Relaxed structures: I4/mmm NbPd3(001) on P42/nmc Zn3P2(001)

4 cells of NbPd3(001) on 1 of Zn3P2(001), with [010] along [100]; the film is strained by +2.6% and +2.6% in the plane and −2.6% along its normal. The learned potential PET-MAD placed the film on the substrate, for up to three pairs of terminations. DFT then relaxed up to 6 Å on each side of the interface, with the rest of the substrate held and the rest of the film rigid, and the same atoms of each slab alone.

The interface (12 Nb, 32 P, 36 Pd and 48 Zn atoms), relaxed in r2SCAN+rVV10:
128
Lattice="7.9961 0 0 0 7.9961 0 0 0 48" pbc="T T F"
P 7.993 0.004 7.306
P 7.992 4 7.441
Zn 7.965 1.978 8.436
Zn 7.981 6.024 8.437
Zn 1.621 0.005 9.081
Zn 6.363 0.002 9.087
Zn 1.565 3.997 9.285
Zn 6.416 4 9.289
P 2.014 1.952 10.335
P 5.978 1.953 10.34
P 2.012 6.046 10.329
P 5.979 6.045 10.339
Zn 0.001 2.228 11.636
Zn 3.992 2.251 11.565
Zn 3.991 5.737 11.556
Zn 0.004 5.765 11.634
Zn 1.975 7.991 12.002
Zn 6.022 7.989 12.004
P 3.998 0 13.104
P 3.998 3.998 13.118
P 0 0 13.195
P 0 3.998 13.209
Zn 2.025 3.998 14.327
Zn 5.971 3.998 14.327
Zn 3.998 1.739 14.676
Zn 3.998 6.257 14.676
Zn 0 1.738 14.777
Zn 0 6.259 14.777
P 2.03 2.03 15.983
P 5.967 2.03 15.983
P 2.03 5.967 15.983
P 5.967 5.967 15.983
Zn 1.738 0 17.19
Zn 6.259 0 17.19
Zn 1.739 3.998 17.29
Zn 6.257 3.998 17.29
Zn 3.998 2.025 17.639
Zn 3.998 5.971 17.639
P 0 0 18.771
P 3.998 0 18.757
P 3.998 3.998 18.848
P 0 3.998 18.862
Zn 0 1.973 19.98
Zn 0 6.023 19.98
Zn 2.259 0 20.329
Zn 5.737 0 20.329
Zn 2.261 3.998 20.43
Zn 5.736 3.998 20.43
P 1.969 1.969 21.636
P 6.028 1.969 21.636
P 1.969 6.028 21.636
P 6.028 6.028 21.636
Zn 3.998 2.261 22.843
Zn 3.998 5.736 22.843
Zn 0 2.259 22.944
Zn 0 5.737 22.944
Zn 1.973 0 23.292
Zn 6.023 0 23.292
P 0.021 0.002 24.442
P 3.998 0 24.41
P 0.064 4.003 24.504
P 3.868 3.997 24.516
Zn 5.99 3.987 25.513
Zn 3.974 1.805 25.916
Zn 4.058 6.165 25.871
Zn 0.144 1.772 25.954
Zn 1.932 4.036 25.981
Zn 0.165 6.339 26.044
P 6.066 2.01 27.096
P 6.09 5.94 27.116
P 1.863 2.038 27.579
P 1.869 5.968 27.63
Zn 6.628 7.991 28.301
Zn 6.64 3.956 28.378
Zn 4.052 2.039 28.52
Zn 4.075 6.056 28.498
Zn 1.143 0.033 28.995
Zn 1.183 4.003 29.013
P 4.59 0.04 29.813
P 4.556 4.046 29.831
Pd 6.846 0.019 30.806
Pd 6.803 4.035 30.864
Pd 2.582 0.042 31.101
Nb 0.707 2.046 31.11
Pd 2.592 4.029 31.144
Nb 0.721 6.016 31.094
Nb 4.678 2.028 31.335
Nb 4.673 6.044 31.34
Pd 6.716 2.027 33.01
Pd 6.718 6.037 33.005
Pd 0.637 0.032 33.053
Pd 4.703 0.038 33.136
Pd 2.648 2.027 33.093
Pd 0.636 4.032 33.068
Pd 4.707 4.034 33.132
Pd 2.645 6.041 33.093
Nb 6.693 0.035 35.044
Pd 0.665 2.032 35.018
Pd 4.691 2.037 35.011
Nb 2.674 4.034 35.046
Nb 6.692 4.034 35.046
Pd 0.665 6.034 35.019
Pd 4.691 6.032 35.007
Nb 2.671 0.036 35.052
Pd 0.682 0.036 36.944
Pd 4.68 0.036 36.944
Pd 2.68 2.035 36.943
Pd 6.678 2.035 36.943
Pd 0.682 4.034 36.944
Pd 4.68 4.034 36.944
Pd 2.68 6.033 36.943
Pd 6.678 6.033 36.943
Pd 2.678 0.036 38.905
Pd 6.676 0.036 38.905
Nb 0.683 2.04 38.934
Nb 4.681 2.04 38.934
Pd 2.678 4.034 38.905
Pd 6.676 4.034 38.905
Nb 0.683 6.038 38.934
Nb 4.681 6.038 38.934
Pd 0.681 0.037 40.713
Pd 4.679 0.037 40.713
Pd 2.681 2.036 40.713
Pd 6.679 2.036 40.713
Pd 0.681 4.035 40.713
Pd 4.679 4.035 40.713
Pd 2.681 6.034 40.713
Pd 6.679 6.034 40.713

The strained slab of I4/mmm NbPd3(001) alone (12 Nb and 36 Pd atoms), relaxed in r2SCAN+rVV10:
48
Lattice="7.9961 0 0 0 7.9961 0 0 0 23.04" pbc="T T F"
Pd 3.599 1.985 6.713
Pd 7.597 1.985 6.713
Pd 3.599 5.983 6.713
Pd 7.597 5.983 6.713
Nb 1.6 3.988 6.802
Nb 5.598 3.988 6.802
Nb 1.6 7.986 6.802
Nb 5.598 7.986 6.802
Pd 1.6 1.986 8.642
Pd 5.598 1.986 8.642
Pd 3.599 3.985 8.643
Pd 7.597 3.985 8.643
Pd 1.6 5.984 8.642
Pd 5.598 5.984 8.642
Pd 3.599 7.983 8.643
Pd 7.597 7.983 8.643
Nb 3.598 1.987 10.646
Nb 7.596 1.987 10.646
Pd 1.6 3.985 10.613
Pd 5.598 3.985 10.613
Nb 3.598 5.985 10.646
Nb 7.596 5.985 10.646
Pd 1.6 7.983 10.613
Pd 5.598 7.983 10.613
Pd 1.601 1.986 12.533
Pd 5.599 1.986 12.533
Pd 3.599 3.985 12.533
Pd 7.597 3.985 12.533
Pd 1.601 5.984 12.533
Pd 5.599 5.984 12.533
Pd 3.599 7.983 12.533
Pd 7.597 7.983 12.533
Pd 3.596 1.986 14.495
Pd 7.594 1.986 14.495
Nb 1.601 3.99 14.524
Nb 5.599 3.99 14.524
Pd 3.596 5.984 14.495
Pd 7.594 5.984 14.495
Nb 1.601 7.988 14.524
Nb 5.599 7.988 14.524
Pd 1.6 1.987 16.303
Pd 5.598 1.987 16.303
Pd 3.599 3.986 16.303
Pd 7.597 3.986 16.303
Pd 1.6 5.985 16.303
Pd 5.598 5.985 16.303
Pd 3.599 7.984 16.303
Pd 7.597 7.984 16.303

The interface (12 Nb, 32 P, 36 Pd and 48 Zn atoms), relaxed in r2SCAN+rVV10:
128
Lattice="7.9961 0 0 0 7.9961 0 0 0 48" pbc="T T F"
Zn 3.955 2.055 6.949
Zn 3.955 5.951 6.955
P 4.019 0.007 7.593
P 3.979 4.002 7.864
Zn 2.386 0.01 9.288
Zn 5.632 7.995 9.298
Zn 2.355 3.998 9.594
Zn 5.621 3.991 9.58
P 1.954 1.931 10.474
P 6.042 1.932 10.473
P 1.967 6.073 10.465
P 6.049 6.056 10.463
Zn 3.997 2.2 11.709
Zn -0.001 2.267 11.742
Zn 0.009 5.717 11.727
Zn 4.007 5.79 11.702
Zn 1.973 7.982 12.178
Zn 6.023 7.983 12.178
P 3.998 0 13.246
P 0 0 13.337
P 3.998 3.998 13.261
P 0 3.998 13.352
Zn 2.025 3.998 14.47
Zn 5.971 3.998 14.47
Zn 3.998 1.739 14.818
Zn 3.998 6.257 14.818
Zn 0 1.738 14.919
Zn 0 6.259 14.919
P 2.03 2.03 16.126
P 5.967 2.03 16.126
P 2.03 5.967 16.126
P 5.967 5.967 16.126
Zn 1.738 0 17.332
Zn 6.259 0 17.332
Zn 1.739 3.998 17.433
Zn 6.257 3.998 17.433
Zn 3.998 2.025 17.782
Zn 3.998 5.971 17.782
P 0 0 18.914
P 3.998 0 18.899
P 0 3.998 19.005
P 3.998 3.998 18.99
Zn 0 1.973 20.123
Zn 0 6.023 20.123
Zn 2.259 0 20.471
Zn 5.737 0 20.471
Zn 2.261 3.998 20.572
Zn 5.736 3.998 20.572
P 1.969 1.969 21.779
P 6.028 1.969 21.779
P 1.969 6.028 21.779
P 6.028 6.028 21.779
Zn 3.998 2.261 22.985
Zn 3.998 5.736 22.985
Zn 0 2.259 23.086
Zn 0 5.737 23.086
Zn 1.973 0 23.435
Zn 6.023 0 23.435
P 3.998 0 24.552
P 3.939 3.997 24.557
P 0.015 0 24.663
P 0.048 3.998 24.654
Zn 5.97 3.993 25.611
Zn 2.025 3.997 25.886
Zn 3.947 1.727 26.123
Zn 3.949 6.265 26.119
Zn 0.188 1.72 26.29
Zn 0.186 6.274 26.287
P 6.001 5.982 27.25
P 6.002 2.002 27.25
P 2.136 2.054 27.556
P 2.136 5.95 27.551
Zn 6.177 3.992 28.485
Zn 6.179 7.989 28.458
Zn 2.005 0.003 28.735
Zn 2.181 4.006 28.927
Zn 4.967 1.989 29.468
Zn 4.965 5.992 29.466
P 7.879 3.989 30.07
P 7.869 7.986 30.069
Pd 3.484 2.006 31.416
Pd 7.454 1.989 31.352
Pd 3.482 5.963 31.414
Pd 7.455 5.987 31.353
Nb 5.503 3.989 31.486
Nb 5.491 7.986 31.483
Nb 1.593 3.985 31.721
Nb 1.635 7.984 31.668
Pd 5.553 1.987 33.429
Pd 5.553 5.986 33.428
Pd 1.562 1.975 33.45
Pd 3.623 3.986 33.472
Pd 7.514 3.987 33.469
Pd 1.562 5.996 33.45
Pd 3.621 7.983 33.469
Pd 7.529 7.985 33.452
Nb 3.557 1.986 35.426
Nb 7.544 1.984 35.398
Pd 1.565 3.986 35.38
Pd 5.569 3.986 35.411
Nb 3.557 5.986 35.426
Nb 7.544 5.988 35.398
Pd 1.565 7.984 35.389
Pd 5.577 7.984 35.405
Pd 1.559 1.987 37.322
Pd 5.557 1.987 37.322
Pd 3.558 3.986 37.322
Pd 7.556 3.986 37.322
Pd 1.559 5.985 37.322
Pd 5.557 5.985 37.322
Pd 3.558 7.984 37.322
Pd 7.556 7.984 37.322
Pd 3.555 1.987 39.283
Pd 7.553 1.987 39.283
Nb 1.56 3.991 39.312
Nb 5.558 3.991 39.312
Pd 3.555 5.985 39.283
Pd 7.553 5.985 39.283
Nb 1.56 7.989 39.312
Nb 5.558 7.989 39.312
Pd 1.558 1.988 41.092
Pd 5.556 1.988 41.092
Pd 3.558 3.987 41.092
Pd 7.556 3.987 41.092
Pd 1.558 5.986 41.092
Pd 5.556 5.986 41.092
Pd 3.558 7.985 41.092
Pd 7.556 7.985 41.092

The interface (12 Nb, 32 P, 36 Pd and 48 Zn atoms), relaxed in r2SCAN+rVV10:
128
Lattice="7.9961 0 0 0 7.9961 0 0 0 48" pbc="T T F"
P 7.993 0.004 7.327
P 7.992 4 7.462
Zn 7.965 1.978 8.457
Zn 7.981 6.024 8.458
Zn 1.621 0.005 9.102
Zn 6.363 0.002 9.108
Zn 1.565 3.997 9.306
Zn 6.416 4 9.31
P 2.014 1.952 10.356
P 5.978 1.953 10.361
P 2.012 6.046 10.35
P 5.979 6.045 10.36
Zn 3.992 2.251 11.586
Zn 3.991 5.737 11.577
Zn 0.001 2.228 11.657
Zn 0.004 5.765 11.655
Zn 1.975 7.991 12.023
Zn 6.022 7.989 12.025
P 3.998 0 13.125
P 3.998 3.998 13.139
P 0 0 13.216
P 0 3.998 13.23
Zn 2.025 3.998 14.348
Zn 5.971 3.998 14.348
Zn 3.998 1.739 14.697
Zn 3.998 6.257 14.697
Zn 0 1.738 14.798
Zn 0 6.259 14.798
P 2.03 2.03 16.004
P 5.967 2.03 16.004
P 2.03 5.967 16.004
P 5.967 5.967 16.004
Zn 1.738 0 17.211
Zn 6.259 0 17.211
Zn 1.739 3.998 17.311
Zn 6.257 3.998 17.311
Zn 3.998 2.025 17.66
Zn 3.998 5.971 17.66
P 0 0 18.792
P 3.998 0 18.778
P 0 3.998 18.883
P 3.998 3.998 18.869
Zn 0 1.973 20.001
Zn 0 6.023 20.001
Zn 2.259 0 20.35
Zn 5.737 0 20.35
Zn 2.261 3.998 20.451
Zn 5.736 3.998 20.451
P 1.969 1.969 21.657
P 6.028 1.969 21.657
P 1.969 6.028 21.657
P 6.028 6.028 21.657
Zn 3.998 2.261 22.864
Zn 3.998 5.736 22.864
Zn 0 2.259 22.965
Zn 0 5.737 22.965
Zn 1.973 0 23.313
Zn 6.023 0 23.313
P 3.998 0 24.431
P 0.096 3.992 24.488
P 3.927 4.024 24.499
P 0.023 7.988 24.478
Zn 6.035 3.934 25.492
Zn 3.979 1.84 25.895
Zn 1.976 3.885 25.892
Zn 0.147 6.093 25.901
Zn 3.905 6.191 25.952
Zn 0.204 1.235 26.403
P 6.086 2.034 27.11
P 6.044 5.962 27.088
P 1.988 2.135 27.547
P 1.83 5.925 27.632
Zn 6.52 7.957 28.301
Zn 6.555 4.024 28.354
Zn 4.084 1.747 28.557
Zn 4.019 5.758 28.559
Zn 1.099 3.909 29.103
Zn 0.931 7.692 29.211
P 4.621 3.772 29.843
P 4.624 7.767 29.822
Pd 6.755 7.776 30.944
Pd 0.742 1.783 31.039
Pd 6.764 3.787 30.955
Pd 0.739 5.754 31.078
Pd 2.7 7.777 31.138
Pd 4.691 1.775 31.155
Pd 2.708 3.78 31.171
Pd 4.685 5.777 31.156
Pd 0.679 3.754 32.943
Pd 0.681 7.77 32.932
Nb 2.68 1.76 33.023
Nb 6.764 1.768 32.966
Pd 4.789 3.776 32.993
Nb 2.689 5.773 33.034
Nb 6.752 5.763 32.976
Pd 4.776 7.773 32.992
Pd 0.719 1.764 34.93
Pd 4.731 1.772 34.93
Pd 2.718 3.767 34.919
Pd 6.735 3.765 34.942
Pd 0.718 5.765 34.925
Pd 4.731 5.771 34.934
Pd 2.718 7.766 34.923
Pd 6.735 7.765 34.937
Nb 0.724 3.768 36.845
Nb 4.722 3.768 36.845
Nb 0.724 7.766 36.845
Nb 4.722 7.766 36.845
Pd 2.729 1.767 36.888
Pd 6.727 1.767 36.888
Pd 2.729 5.765 36.888
Pd 6.727 5.765 36.888
Pd 0.729 1.767 38.842
Pd 4.727 1.767 38.842
Pd 2.73 3.767 38.843
Pd 6.728 3.767 38.843
Pd 0.729 5.765 38.842
Pd 4.727 5.765 38.842
Pd 2.73 7.765 38.843
Pd 6.728 7.765 38.843
Nb 2.727 1.773 40.681
Nb 6.725 1.773 40.681
Pd 0.728 3.767 40.741
Pd 4.726 3.767 40.741
Nb 2.727 5.771 40.681
Nb 6.725 5.771 40.681
Pd 0.728 7.765 40.741
Pd 4.726 7.765 40.741

The strained slab of I4/mmm NbPd3(001) alone (12 Nb and 36 Pd atoms), relaxed in r2SCAN+rVV10:
48
Lattice="7.9961 0 0 0 7.9961 0 0 0 23.04" pbc="T T F"
Pd 0.742 1.774 6.743
Pd 4.74 1.774 6.742
Pd 2.741 3.773 6.742
Pd 6.739 3.773 6.742
Pd 0.742 5.772 6.741
Pd 4.74 5.772 6.742
Pd 2.741 7.771 6.742
Pd 6.739 7.771 6.742
Nb 2.741 1.775 8.541
Nb 6.739 1.775 8.54
Pd 0.742 3.773 8.53
Pd 4.74 3.772 8.53
Nb 2.74 5.772 8.541
Nb 6.74 5.772 8.541
Pd 0.742 7.77 8.53
Pd 4.74 7.771 8.53
Pd 0.742 1.774 10.522
Pd 4.74 1.774 10.522
Pd 2.741 3.773 10.522
Pd 6.739 3.773 10.523
Pd 0.742 5.772 10.523
Pd 4.74 5.772 10.522
Pd 2.741 7.771 10.522
Pd 6.739 7.771 10.522
Pd 2.744 1.772 12.448
Pd 6.742 1.772 12.448
Nb 0.739 3.773 12.405
Nb 4.737 3.773 12.405
Pd 2.744 5.771 12.448
Pd 6.742 5.771 12.448
Nb 0.739 7.771 12.405
Nb 4.737 7.771 12.405
Pd 0.744 1.772 14.402
Pd 4.742 1.772 14.402
Pd 2.745 3.772 14.403
Pd 6.743 3.772 14.403
Pd 0.744 5.77 14.402
Pd 4.742 5.77 14.402
Pd 2.745 7.77 14.403
Pd 6.743 7.77 14.403
Nb 2.742 1.779 16.241
Nb 6.74 1.779 16.241
Nb 2.742 5.777 16.241
Nb 6.74 5.777 16.241
Pd 0.742 3.772 16.301
Pd 4.74 3.772 16.301
Pd 0.742 7.77 16.301
Pd 4.74 7.77 16.301
